Relaxed surfaces of La3IrO7 (Cmcm)

Miller indices refer to the conventional cell with roughly a = 11.2 Å, b = 7.4 Å, c = 7.6 Å. A slab's termination, or an adsorbate's site, needn't be the most stable one. Unless it was free, the lattice is the bulk crystal's, which may come from another functional.

A (101) slab with CO added as an adsorbate (CIr12La36O85, net moment 2 μB), relaxed in HSE06+D4 with the first 70 atoms held:
134
Lattice="14.8969 0 0 -7.4481 13.5905 0 0 0 25.0972" pbc="T T F"
O 0.442 3.753 6.776
O 7.891 3.753 6.776
O 5.995 1.653 7.253
O 13.444 1.653 7.253
O -2.241 8.374 7.316
O 5.208 8.374 7.316
O 3.515 4.777 7.527
O 10.964 4.777 7.527
O 2.319 8.199 7.505
O 9.767 8.199 7.505
O 0.168 11.579 7.488
O 7.616 11.579 7.488
O 1.309 1.272 7.734
O 8.758 1.272 7.734
La 1.469 5.601 7.986
La 8.917 5.601 7.986
Ir -0.007 2.584 8.129
Ir 7.442 2.584 8.129
La -5.293 12.54 8.111
La 2.155 12.54 8.111
La 3.884 2.592 8.166
La 11.333 2.592 8.166
Ir -3.788 9.261 8.216
Ir 3.66 9.261 8.216
La -0.139 9.363 8.153
La 7.31 9.363 8.153
La -2.347 6.219 8.381
La 5.101 6.219 8.381
La -1.338 13.085 8.418
La 6.111 13.085 8.418
O -2.523 10.726 8.619
O 4.925 10.726 8.619
O -1.433 3.89 8.706
O 6.015 3.89 8.705
O 3.931 0.236 8.857
O 11.38 0.236 8.857
O -0.174 7.008 8.867
O 7.275 7.008 8.867
O -5.19 10.381 9.139
O 2.258 10.382 9.139
O 1.27 3.592 9.286
O 8.718 3.592 9.286
O -0.661 1.469 9.722
O 6.787 1.469 9.722
O -3.063 8.265 9.722
O 4.386 8.265 9.722
O 2.381 6.213 10.248
O 9.829 6.213 10.248
O -6.107 13.007 10.247
O 1.341 13.007 10.247
O 3.955 2.682 10.542
O 11.403 2.682 10.542
O -0.23 9.477 10.542
O 7.219 9.477 10.542
O -2.383 5.855 10.775
O 5.065 5.855 10.775
O -1.343 12.652 10.776
O 6.105 12.652 10.776
La -1.376 3.53 11.115
La 6.073 3.53 11.115
La -2.348 10.325 11.115
La 5.1 10.325 11.115
Ir 0 0.404 11.299
La 3.724 0.404 11.299
Ir 7.449 0.404 11.299
La 11.173 0.404 11.299
Ir -3.724 7.199 11.299
La 0 7.199 11.299
Ir 3.725 7.199 11.299
La 7.449 7.199 11.299
La 2.29 4.022 11.44
La 9.877 4.157 11.505
La 1.363 10.82 11.495
La 8.784 10.865 11.481
O 1.403 1.744 11.835
O 8.706 1.703 11.787
O 2.336 8.518 11.83
O 9.743 8.494 11.802
O 7.727 4.906 12.06
O -3.95 11.715 12.068
O 3.496 11.731 12.082
O 0.234 4.914 12.157
O 6.021 1.389 12.318
O 13.476 1.379 12.307
O -2.35 8.227 12.318
O 5.126 8.196 12.313
O 3.023 6.065 12.775
O 0.646 12.908 12.803
O 10.601 6.083 12.879
O -6.764 12.896 12.863
O -1.214 10.792 13.24
O 6.243 10.784 13.228
O 12.477 3.957 13.37
O 5.367 4.158 13.545
O 3.528 0.512 13.722
O 10.918 0.61 13.697
O 7.621 7.335 13.744
O 0.183 7.452 13.671
O 9.747 3.678 13.906
O 1.428 10.528 13.867
O 8.862 10.508 13.868
O 2.916 3.405 13.984
La 9.819 8.092 14.133
La 1.369 1.3 14.156
La 8.754 1.3 14.223
La 2.362 8.089 14.184
Ir 3.752 5.116 14.271
La 12.75 1.82 14.438
La 5.204 1.933 14.43
La 7.671 4.951 14.373
La -0.138 5.128 14.431
La -3.987 11.767 14.405
Ir -0.022 11.79 14.438
La 3.493 11.79 14.409
Ir 7.436 11.799 14.428
Ir 11.202 5.009 14.524
La -1.529 8.737 14.537
La 5.962 8.779 14.524
O -1.267 13.118 14.801
O 6.133 13.106 14.78
O -0.172 2.838 14.946
O -2.279 6.32 14.89
O 4.769 6.504 14.91
O -3.556 9.598 14.986
O 3.91 9.618 14.957
O 7.233 2.721 15.112
O 2.089 5.83 15.077
O 9.712 5.992 15.312
O -6.047 12.738 15.322
O 1.428 12.744 15.295
O -0.467 10.654 15.765
O 6.959 10.668 15.763
C 11.439 4.115 16.08
O 11.522 3.527 17.063
